Relaxed structures: P4/nmm BiOBr(001) on P-3m1 SnSe2(0001)

5 cells of BiOBr(001) on 6 of SnSe2(0001), with [100] along [11-20]; the film is strained by +1.5% and −2.3% in the plane and +1.1% along its normal. The learned potential PET-MAD placed the film on the substrate, for up to three pairs of terminations. DFT then relaxed up to 6 Å on each side of the interface, with the rest of the substrate held and the rest of the film rigid, and the same atoms of each slab alone.

The interface (30 Bi, 30 Br, 30 O, 48 Se and 24 Sn atoms), relaxed in r2SCAN+rVV10:
162
Lattice="3.8345 0 0 0 19.9247 0 0 0 60.48" pbc="T T F"
Se 1.925 1.112 6.655
Se 0.008 4.433 6.655
Se 1.925 7.754 6.655
Se 0.008 11.075 6.655
Se 1.925 14.395 6.655
Se 0.008 17.716 6.655
Sn 0.008 0.003 8.223
Sn 1.925 3.324 8.223
Sn 0.008 6.645 8.223
Sn 1.925 9.966 8.223
Sn 0.008 13.286 8.223
Sn 1.925 16.607 8.223
Se 0.005 2.217 9.796
Se 1.922 5.537 9.796
Se 0.005 8.858 9.796
Se 1.922 12.179 9.796
Se 0.005 15.5 9.796
Se 1.922 18.82 9.796
Se 1.917 1.107 12.829
Se 0 4.428 12.829
Se 1.917 7.749 12.829
Se 0 11.069 12.829
Se 1.917 14.39 12.829
Se 0 17.711 12.829
Sn 0 0 14.405
Sn 1.917 3.321 14.405
Sn 0 6.642 14.405
Sn 1.917 9.962 14.405
Sn 0 13.283 14.405
Sn 1.917 16.604 14.405
Se 0 2.214 15.98
Se 1.917 5.535 15.98
Se 0 8.855 15.98
Se 1.917 12.176 15.98
Se 0 15.497 15.98
Se 1.917 18.818 15.98
Se 1.917 1.107 19.05
Se 0 4.428 19.05
Se 1.917 7.749 19.05
Se 0 11.069 19.05
Se 1.917 14.39 19.05
Se 0 17.711 19.05
Sn 0 0 20.625
Sn 1.917 3.321 20.625
Sn 0 6.642 20.625
Sn 1.917 9.962 20.625
Sn 0 13.283 20.625
Sn 1.917 16.604 20.625
Se 0 2.214 22.201
Se 1.917 5.535 22.201
Se 0 8.855 22.201
Se 1.917 12.176 22.201
Se 0 15.497 22.201
Se 1.917 18.818 22.201
Se 1.922 1.132 25.119
Se 3.828 17.693 25.145
Se 3.83 4.482 25.21
Se 1.921 7.783 25.335
Se 1.921 14.351 25.268
Se 3.829 11.057 25.365
Sn 3.831 0.012 26.679
Sn 1.92 3.325 26.737
Sn 1.918 16.624 26.745
Sn 3.832 6.644 26.876
Sn 3.832 13.305 26.887
Sn 1.918 9.973 26.954
Se 0.018 2.196 28.282
Se 1.896 18.864 28.266
Se 1.902 5.479 28.403
Se 0.019 15.584 28.362
Se 0.014 8.833 28.509
Se 1.899 12.231 28.489
Br 2.877 2.658 31.739
Br 2.929 6.644 31.73
Br 2.913 10.609 31.725
Br 2.886 14.574 31.732
Br 2.943 18.573 31.736
Bi 0.992 0.65 33.314
Bi 0.993 4.636 33.31
Bi 0.987 8.62 33.298
Bi 0.996 12.602 33.301
Bi 0.992 16.588 33.309
O 0.989 2.643 34.538
O 0.995 6.63 34.533
O 0.993 10.611 34.531
O 0.991 14.594 34.532
O 0.997 18.58 34.536
O 2.909 0.649 34.577
O 2.907 4.636 34.577
O 2.911 8.619 34.571
O 2.907 12.602 34.573
O 2.911 16.587 34.575
Bi 2.909 2.647 35.807
Bi 2.91 6.634 35.8
Bi 2.91 10.61 35.796
Bi 2.91 14.588 35.801
Bi 2.911 18.577 35.806
Br 0.993 0.649 37.362
Br 0.993 4.634 37.362
Br 0.993 8.619 37.362
Br 0.993 12.604 37.362
Br 0.993 16.589 37.362
Br 2.91 2.643 39.96
Br 2.91 6.627 39.96
Br 2.91 10.612 39.96
Br 2.91 14.597 39.96
Br 2.91 18.582 39.96
Bi 0.994 0.65 41.523
Bi 0.994 4.635 41.523
Bi 0.994 8.62 41.523
Bi 0.994 12.605 41.523
Bi 0.994 16.59 41.523
O 2.911 0.649 42.799
O 0.993 2.643 42.761
O 2.911 4.634 42.799
O 0.993 6.628 42.761
O 2.911 8.619 42.799
O 0.993 10.613 42.761
O 2.911 12.604 42.799
O 0.993 14.598 42.761
O 2.911 16.588 42.799
O 0.993 18.582 42.761
Bi 2.91 2.642 44.037
Bi 2.91 6.627 44.037
Bi 2.91 10.612 44.037
Bi 2.91 14.597 44.037
Bi 2.91 18.582 44.037
Br 0.993 0.649 45.6
Br 0.993 4.634 45.6
Br 0.993 8.619 45.6
Br 0.993 12.604 45.6
Br 0.993 16.589 45.6
Br 2.91 2.643 48.198
Br 2.91 6.627 48.198
Br 2.91 10.612 48.198
Br 2.91 14.597 48.198
Br 2.91 18.582 48.198
Bi 0.992 0.654 49.744
Bi 0.992 4.639 49.744
Bi 0.992 8.624 49.744
Bi 0.992 12.609 49.744
Bi 0.992 16.594 49.744
O 2.909 0.653 51.018
O 0.992 2.644 50.975
O 2.909 4.638 51.018
O 0.992 6.628 50.975
O 2.909 8.623 51.018
O 0.992 10.613 50.975
O 2.909 12.608 51.018
O 0.992 14.598 50.975
O 2.909 16.593 51.018
O 0.992 18.583 50.975
Bi 2.907 2.642 52.245
Bi 2.907 6.626 52.245
Bi 2.907 10.611 52.245
Bi 2.907 14.596 52.245
Bi 2.907 18.581 52.245
Br 0.99 0.654 53.845
Br 0.99 4.639 53.845
Br 0.99 8.624 53.845
Br 0.99 12.609 53.845
Br 0.99 16.594 53.845

The strained slab of P4/nmm BiOBr(001) alone (30 Bi, 30 Br and 30 O atoms), relaxed in r2SCAN+rVV10:
90
Lattice="3.8345 0 0 0 19.9247 0 0 0 35.84" pbc="T T F"
Br 2.909 2.643 6.861
Br 2.909 6.628 6.861
Br 2.909 10.613 6.861
Br 2.909 14.598 6.861
Br 2.909 18.583 6.861
Bi 0.992 0.65 8.447
Bi 0.992 4.635 8.447
Bi 0.992 8.619 8.447
Bi 0.992 12.604 8.447
Bi 0.992 16.589 8.447
O 2.91 0.649 9.717
O 0.993 2.643 9.675
O 2.91 4.634 9.717
O 0.993 6.628 9.675
O 2.91 8.619 9.717
O 0.993 10.613 9.675
O 2.91 12.604 9.717
O 0.993 14.598 9.675
O 2.91 16.589 9.717
O 0.993 18.583 9.675
Bi 2.91 2.642 10.944
Bi 2.91 6.627 10.944
Bi 2.91 10.612 10.944
Bi 2.91 14.597 10.944
Bi 2.91 18.582 10.944
Br 0.994 0.648 12.5
Br 0.994 4.633 12.5
Br 0.994 8.618 12.5
Br 0.994 12.603 12.5
Br 0.994 16.588 12.5
Br 2.912 2.642 15.098
Br 2.912 6.627 15.098
Br 2.912 10.611 15.098
Br 2.912 14.597 15.098
Br 2.912 18.581 15.098
Bi 0.995 0.65 16.661
Bi 0.995 4.635 16.661
Bi 0.995 8.62 16.661
Bi 0.995 12.604 16.661
Bi 0.995 16.589 16.661
O 2.912 0.648 17.938
O 0.994 2.642 17.899
O 2.912 4.633 17.938
O 0.994 6.627 17.899
O 2.912 8.618 17.938
O 0.994 10.612 17.899
O 2.912 12.603 17.938
O 0.994 14.597 17.899
O 2.912 16.588 17.938
O 0.994 18.582 17.899
Bi 2.911 2.641 19.175
Bi 2.911 6.626 19.175
Bi 2.911 10.611 19.175
Bi 2.911 14.596 19.175
Bi 2.911 18.581 19.175
Br 0.994 0.648 20.739
Br 0.994 4.633 20.739
Br 0.994 8.618 20.739
Br 0.994 12.603 20.739
Br 0.994 16.588 20.739
Br 2.912 2.642 23.337
Br 2.912 6.627 23.337
Br 2.912 10.611 23.337
Br 2.912 14.597 23.337
Br 2.912 18.581 23.337
Bi 0.994 0.653 24.882
Bi 0.994 4.638 24.882
Bi 0.994 8.623 24.882
Bi 0.994 12.608 24.882
Bi 0.994 16.593 24.882
O 0.993 2.643 26.114
O 0.993 6.628 26.114
O 0.993 10.613 26.114
O 0.993 14.598 26.114
O 0.993 18.582 26.114
O 2.91 0.652 26.157
O 2.91 4.637 26.157
O 2.91 8.622 26.157
O 2.91 12.607 26.157
O 2.91 16.592 26.157
Bi 2.908 2.641 27.384
Bi 2.908 6.626 27.384
Bi 2.908 10.611 27.384
Bi 2.908 14.595 27.384
Bi 2.908 18.58 27.384
Br 0.991 0.654 28.983
Br 0.991 4.639 28.983
Br 0.991 8.623 28.983
Br 0.991 12.608 28.983
Br 0.991 16.593 28.983
